Relaxed structures: Pnma YScO3(110) on P2/c YTaO4(001)

1 cell of YScO3(110) on 2 of YTaO4(001), with [001] along [010]; the film is strained by +4.9% and +0.3% in the plane and −1.3% along its normal. The learned potential PET-MAD placed the film on the substrate, for up to three pairs of terminations. DFT then relaxed up to 6 Å on each side of the interface, with the rest of the substrate held and the rest of the film rigid, and the same atoms of each slab alone.

The interface (104 O, 16 Sc, 14 Ta and 30 Y atoms), relaxed in r2SCAN+rVV10:
164
Lattice="0 5.4317 0 -10.2164 0 0 0 0 50.4" pbc="T T F"
O -10.015 2.719 6.783
O -4.907 2.719 6.783
O -6.91 0.319 6.954
O -1.802 0.319 6.954
Ta -5.808 1.507 7.83
Ta -0.699 1.507 7.83
Y -8.386 4.14 7.872
Y -3.278 4.14 7.872
O -9.596 0.375 8.582
O -4.487 0.375 8.582
O -7.123 2.471 8.922
O -2.015 2.471 8.922
O -9.77 2.992 9.393
O -4.662 2.992 9.393
O -7.175 5.033 9.647
O -2.067 5.033 9.647
Y -8.571 1.291 10.473
Y -3.463 1.291 10.473
Ta -6.002 3.819 10.484
Ta -0.894 3.819 10.484
O -9.968 5.043 11.291
O -4.86 5.043 11.291
O -7.348 3.033 11.698
O -2.24 3.033 11.698
O -10.082 2.419 11.909
O -4.973 2.419 11.909
O -7.491 0.444 12.325
O -2.383 0.444 12.325
Ta -6.309 1.658 13.118
Ta -1.201 1.658 13.118
Y -8.863 4.16 13.118
Y -3.755 4.16 13.118
O -5.127 0.444 13.911
O -0.019 0.444 13.911
O -7.64 2.378 14.393
O -2.532 2.378 14.393
O -5.279 3.053 14.472
O -0.17 3.053 14.472
O -7.791 4.988 14.954
O -2.683 4.988 14.954
Y -9.164 1.271 15.747
Y -4.056 1.271 15.747
Ta -6.61 3.774 15.747
Ta -1.502 3.774 15.747
O -5.428 4.988 16.54
O -0.32 4.988 16.54
O -7.941 3.053 17.022
O -2.833 3.053 17.022
O -5.579 2.378 17.101
O -0.471 2.378 17.101
O -8.092 0.444 17.584
O -2.984 0.444 17.584
Ta -6.91 1.658 18.376
Ta -1.802 1.658 18.376
Y -9.465 4.16 18.376
Y -4.356 4.16 18.376
O -5.729 0.444 19.169
O -0.621 0.444 19.169
O -8.252 2.378 19.645
O -3.114 2.393 19.627
O -5.883 3.032 19.675
O -0.759 3.083 19.83
O -3.229 4.994 20.155
O -8.412 4.971 20.275
Y -4.699 1.241 21.007
Y -9.721 1.302 20.998
Ta -7.164 3.736 21.014
Ta -2.111 3.828 21.032
O -5.87 4.838 21.693
O -1.03 5.163 21.942
O -6.285 2.296 22.25
O -3.383 2.878 22.163
O -8.523 3.103 22.367
O -0.93 2.534 22.541
O -3.48 0.222 22.702
O -8.772 0.522 22.883
Ta -2.231 1.382 23.422
Ta -7.576 1.715 23.74
Y -4.768 4.073 23.68
Y -9.953 4.277 23.672
O -6.044 0.492 23.933
O -1.199 0.426 24.707
O -3.23 2.251 24.733
O -6.315 2.997 24.914
O -8.868 2.831 25.003
O -7.964 0.429 25.445
O -3.91 5.019 25.746
Y -5.583 1.095 25.909
Sc -7.587 3.993 26.267
Sc -2.445 1.112 26.437
O -1.046 2.423 27.01
Y -9.277 1.345 27.072
O -4.182 1.877 27.417
O -6.093 4.918 27.508
O -7.22 2.275 27.562
O -9.091 4.558 27.652
Y -3.956 4.033 27.784
O -1.988 5.309 27.989
Sc -0.696 3.751 28.563
Sc -5.841 1.141 28.778
O -9.595 2.227 29.194
O -2.577 3.108 29.524
Y -7.73 3.713 29.454
O -4.305 0.092 29.733
O -5.62 2.806 29.916
Y -2.19 0.962 30.049
O -7.294 0.418 30.057
O -0.144 4.913 30.306
Sc -9.187 1.121 30.919
Sc -4.078 3.838 30.917
O -8.035 2.782 31.486
Y -5.938 1.246 31.763
O -0.859 1.827 31.79
O -2.553 4.876 31.985
O -3.834 2.163 32.128
O -5.55 4.547 32.328
Y -0.447 3.952 32.352
O -8.602 0.061 32.641
Sc -2.32 1.121 33.202
Sc -7.428 3.841 33.2
O -6.25 2.188 33.763
Y -4.197 3.721 34.05
O -9.308 3.134 34.077
O -0.805 0.081 34.275
O -2.09 2.799 34.417
O -3.782 0.418 34.616
Y -8.918 1.001 34.641
O -6.825 4.896 34.919
Sc -5.67 1.121 35.485
Sc -0.562 3.838 35.484
O -4.518 2.782 36.052
Y -2.422 1.246 36.33
O -7.559 1.827 36.357
O -9.253 4.876 36.552
O -0.318 2.163 36.694
Y -7.147 3.952 36.918
O -2.033 4.547 36.895
O -5.085 0.061 37.207
Sc -9.02 1.121 37.768
Sc -3.911 3.841 37.767
O -2.72 2.188 38.36
O -5.806 3.163 38.648
Y -0.73 3.662 38.597
O -7.482 0.102 38.721
O -8.82 2.818 38.986
Y -5.375 1.02 39.197
O -0.305 0.336 39.28
O -3.431 4.92 39.438
Sc -7.29 3.95 39.97
Sc -2.208 0.998 40.159
O -0.941 2.672 40.653
O -4.014 1.79 40.939
Y -9.103 1.473 40.992
O -5.845 5.036 41.039
O -7.055 2.297 41.184
Y -3.921 3.914 41.445
O -8.757 4.777 41.404
O -2.022 5.113 41.845
Sc -0.344 3.99 42.014
Sc -5.7 1.336 42.385
O -9.388 2.693 42.882
O -5.252 3.158 43.085
Y -7.32 3.929 43.061
O -6.884 0.455 43.609

The strained slab of Pnma YScO3(110) alone (48 O, 16 Sc and 16 Y atoms), relaxed in r2SCAN+rVV10:
80
Lattice="0 5.4317 0 -10.2164 0 0 0 0 32" pbc="T T F"
O -6.221 3.168 6.755
O -7.85 0.443 7.265
Y -5.784 1.206 7.277
O -3.727 5.414 7.474
Sc -7.407 4.052 7.969
Sc -2.558 1.282 8.341
O -0.871 2.395 8.503
Y -9.187 1.201 8.896
O -4.351 2.067 8.947
O -6.048 5.023 9.164
O -7.267 2.33 9.31
Y -4.008 4.193 9.363
O -9.097 4.505 9.398
O -1.963 5.39 9.696
Sc -0.688 3.712 10.182
Sc -5.821 1.242 10.371
O -9.682 2.201 10.902
O -2.588 3.05 11.057
Y -7.745 3.737 11.154
O -4.289 0.111 11.367
O -5.63 2.827 11.621
O -7.307 0.452 11.69
Y -2.162 0.948 11.756
O -0.152 4.891 11.974
Sc -9.191 1.117 12.576
Sc -4.082 3.834 12.575
O -8.039 2.778 13.143
Y -5.942 1.242 13.42
O -0.863 1.823 13.448
O -2.557 4.872 13.642
O -3.838 2.159 13.785
Y -0.451 3.948 14.009
O -5.554 4.543 13.985
O -8.605 0.057 14.298
Sc -2.324 1.117 14.859
Sc -7.432 3.837 14.857
O -6.254 2.184 15.421
O -9.312 3.13 15.734
Y -4.201 3.717 15.707
O -0.809 0.077 15.933
O -2.094 2.795 16.075
O -3.786 0.414 16.273
Y -8.922 0.997 16.298
O -6.829 4.892 16.576
Sc -5.674 1.117 17.142
Sc -0.566 3.834 17.141
O -4.522 2.778 17.71
Y -2.426 1.242 17.987
O -7.563 1.823 18.014
O -9.257 4.872 18.209
O -0.322 2.159 18.352
Y -7.151 3.948 18.576
O -2.037 4.543 18.552
O -5.089 0.057 18.864
Sc -9.024 1.117 19.426
Sc -3.915 3.837 19.424
O -2.724 2.184 20.017
O -5.81 3.159 20.306
Y -0.734 3.658 20.255
O -7.486 0.098 20.378
O -8.824 2.813 20.644
O -0.309 0.332 20.937
Y -5.379 1.016 20.854
O -3.435 4.916 21.095
Sc -7.294 3.946 21.627
Sc -2.212 0.994 21.816
O -0.945 2.668 22.311
Y -9.107 1.468 22.649
O -4.018 1.786 22.596
O -5.849 5.032 22.696
O -7.059 2.293 22.841
Y -3.925 3.91 23.102
O -8.76 4.773 23.061
O -2.026 5.109 23.503
Sc -0.348 3.986 23.671
Sc -5.703 1.332 24.043
O -9.392 2.689 24.54
O -5.256 3.154 24.743
Y -7.324 3.925 24.718
O -6.888 0.451 25.266

The interface (104 O, 16 Sc, 14 Ta and 30 Y atoms), relaxed in r2SCAN+rVV10:
164
Lattice="0 5.4317 0 -10.2164 0 0 0 0 50.4" pbc="T T F"
O -10.015 2.719 6.874
O -4.907 2.719 6.874
O -6.91 0.319 7.045
O -1.802 0.319 7.045
Ta -5.808 1.507 7.921
Ta -0.699 1.507 7.921
Y -8.386 4.14 7.963
Y -3.278 4.14 7.963
O -9.596 0.375 8.673
O -4.487 0.375 8.673
O -7.123 2.471 9.013
O -2.015 2.471 9.013
O -9.77 2.992 9.484
O -4.662 2.992 9.484
O -7.175 5.033 9.738
O -2.067 5.033 9.738
Y -8.571 1.291 10.564
Y -3.463 1.291 10.564
Ta -6.002 3.819 10.575
Ta -0.894 3.819 10.575
O -9.968 5.043 11.382
O -4.86 5.043 11.382
O -7.348 3.033 11.789
O -2.24 3.033 11.789
O -10.082 2.419 12
O -4.973 2.419 12
O -7.491 0.444 12.416
O -2.383 0.444 12.416
Ta -6.309 1.658 13.209
Ta -1.201 1.658 13.209
Y -8.863 4.16 13.209
Y -3.755 4.16 13.209
O -5.127 0.444 14.002
O -0.019 0.444 14.002
O -7.64 2.378 14.484
O -2.532 2.378 14.484
O -5.279 3.053 14.563
O -0.17 3.053 14.563
O -7.791 4.988 15.046
O -2.683 4.988 15.046
Y -9.164 1.271 15.838
Y -4.056 1.271 15.838
Ta -6.61 3.774 15.838
Ta -1.502 3.774 15.838
O -5.428 4.988 16.631
O -0.32 4.988 16.631
O -7.941 3.053 17.113
O -2.833 3.053 17.113
O -5.579 2.378 17.192
O -0.471 2.378 17.192
O -8.092 0.444 17.675
O -2.984 0.444 17.675
Ta -6.91 1.658 18.467
Ta -1.802 1.658 18.467
Y -9.465 4.16 18.467
Y -4.356 4.16 18.467
O -5.729 0.444 19.26
O -0.621 0.444 19.26
O -8.257 2.417 19.679
O -3.12 2.385 19.735
O -5.867 3.008 19.826
O -0.765 3.073 19.911
O -8.387 5.024 20.349
O -3.274 4.982 20.287
Y -9.716 1.324 21.086
Y -4.706 1.267 21.126
Ta -7.19 3.761 21.091
Ta -2.13 3.805 21.124
O -5.957 4.935 21.8
O -1.05 5.151 21.98
O -8.588 3.016 22.223
O -3.365 2.911 22.33
O -6.211 2.428 22.551
O -0.93 2.485 22.635
O -3.573 0.327 22.868
O -8.812 0.587 23.096
Ta -2.192 1.342 23.577
Y -4.853 4.064 23.729
Y -9.933 4.218 23.652
Ta -7.552 1.713 23.906
O -6.237 0.34 24.183
O -1.137 0.201 24.691
O -8.266 3.378 24.694
O -2.84 2.179 25.085
O -5.71 2.913 25.437
O -3.801 4.929 25.623
O -7.903 1.252 25.897
Y -5.471 0.872 26.101
Sc -2.171 0.558 26.504
Sc -7.447 3.331 26.592
Y -4.077 3.539 27.36
O -6.156 4.723 27.425
O -9.142 3.998 27.496
O -0.75 1.428 27.726
O -3.826 1.312 27.75
O -2.046 4.391 27.772
Y -8.807 0.681 27.931
O -6.736 2.066 28.171
Sc -0.507 3.269 28.655
Sc -5.671 0.479 29.07
O -4.324 4.426 29.419
Y -2.287 0.437 29.639
O -9.186 2.214 29.828
O -7.512 5.291 29.768
O -0.27 4.894 30.045
O -2.009 2.58 30.187
Y -7.168 3.125 30.232
O -5.112 1.705 30.558
Sc -9.003 0.586 31.088
Sc -3.895 3.301 31.089
O -2.743 4.961 31.656
Y -0.647 3.426 31.933
O -5.784 4.007 31.961
O -7.478 1.623 32.155
O -8.759 4.343 32.298
Y -5.372 0.7 32.522
O -0.258 1.295 32.498
O -3.31 2.24 32.811
Sc -2.136 0.588 33.37
Sc -7.245 3.301 33.372
O -0.959 4.367 33.934
Y -9.122 0.469 34.22
O -4.016 5.314 34.247
O -5.73 2.261 34.446
O -7.015 4.979 34.587
O -8.707 2.597 34.786
Y -3.627 3.18 34.811
O -1.534 1.644 35.089
Sc -5.487 0.586 35.654
Sc -0.379 3.301 35.656
O -9.443 4.961 36.223
Y -7.347 3.426 36.5
O -2.267 4.007 36.528
O -3.962 1.623 36.722
O -5.243 4.343 36.865
Y -1.855 0.7 37.089
O -6.958 1.295 37.065
O -10.01 2.24 37.377
Sc -8.836 0.588 37.937
Sc -3.728 3.301 37.939
O -7.665 4.391 38.454
Y -5.548 0.469 38.741
O -0.525 5.304 38.817
O -2.256 2.185 39.004
O -3.509 4.947 39.163
O -5.244 2.609 39.3
Y -0.224 3.172 39.326
O -8.334 1.711 39.619
Sc -7.116 3.292 40.072
Sc -2.033 0.525 40.371
O -6.034 4.973 40.689
Y -3.914 3.318 41.112
O -9.02 4.096 41.14
O -0.427 1.65 41.263
O -1.788 4.15 41.36
O -3.613 1.219 41.58
Y -8.509 0.837 41.688
O -6.575 2.185 41.783
Sc -5.359 0.419 42.33
Sc -0.197 3.258 42.351
O -4.821 4.029 43.009
O -7.178 0.016 43.319
O -8.966 2.467 43.43
Y -6.963 3.377 43.517

The strained slab of Pnma YScO3(110) alone (48 O, 16 Sc and 16 Y atoms), relaxed in r2SCAN+rVV10:
80
Lattice="0 5.4317 0 -10.2164 0 0 0 0 32" pbc="T T F"
Y -5.767 0.68 7.014
O -3.769 5.188 7.082
O -5.56 2.749 7.189
O -7.914 1.33 7.511
Sc -2.332 0.552 8.17
Sc -7.376 3.148 8.193
O -6.164 4.901 8.737
Y -4.237 3.564 8.834
O -9.129 3.945 8.927
O -0.741 1.438 9.151
O -2.11 4.378 9.263
Y -8.831 0.615 9.409
O -3.736 1.382 9.363
O -6.702 2.265 9.83
Sc -0.499 3.249 10.136
Sc -5.63 0.581 10.448
O -4.41 4.432 10.898
Y -2.308 0.459 11.188
O -7.499 5.331 11.211
O -9.234 2.238 11.347
O -0.266 4.909 11.502
O -1.997 2.595 11.691
Y -7.196 3.192 11.784
O -5.055 1.673 12.055
Sc -9.005 0.588 12.573
Sc -3.897 3.303 12.574
O -2.745 4.963 13.141
Y -0.648 3.428 13.419
O -5.785 4.009 13.446
O -7.48 1.625 13.641
O -8.761 4.345 13.783
Y -5.373 0.702 14.007
O -0.26 1.297 13.984
O -3.312 2.242 14.296
Sc -2.138 0.59 14.856
Sc -7.246 3.303 14.857
O -0.96 4.37 15.419
Y -9.123 0.471 15.705
O -4.018 5.316 15.732
O -5.732 2.263 15.931
O -7.016 4.981 16.073
O -8.709 2.599 16.271
Y -3.628 3.182 16.296
O -1.535 1.646 16.574
Sc -5.489 0.588 17.14
Sc -0.38 3.303 17.141
O -9.445 4.963 17.708
Y -7.348 3.428 17.985
O -2.269 4.009 18.013
O -3.963 1.625 18.207
O -5.244 4.345 18.35
Y -1.857 0.702 18.574
O -6.96 1.297 18.55
O -10.012 2.242 18.863
Sc -8.838 0.59 19.422
Sc -3.73 3.303 19.424
O -7.666 4.394 19.939
Y -5.549 0.471 20.226
O -0.526 5.306 20.302
O -2.257 2.187 20.489
O -3.511 4.949 20.649
O -5.245 2.611 20.785
Y -0.225 3.174 20.811
O -8.336 1.714 21.105
Sc -7.118 3.294 21.557
Sc -2.035 0.527 21.857
O -6.035 4.975 22.174
Y -3.915 3.32 22.597
O -9.021 4.098 22.625
O -0.429 1.652 22.748
O -1.789 4.152 22.845
O -3.615 1.221 23.065
Y -8.511 0.839 23.174
O -6.577 2.187 23.268
Sc -5.361 0.421 23.816
Sc -0.198 3.26 23.836
O -4.823 4.031 24.494
O -7.18 0.018 24.804
O -8.967 2.469 24.915
Y -6.965 3.379 25.003
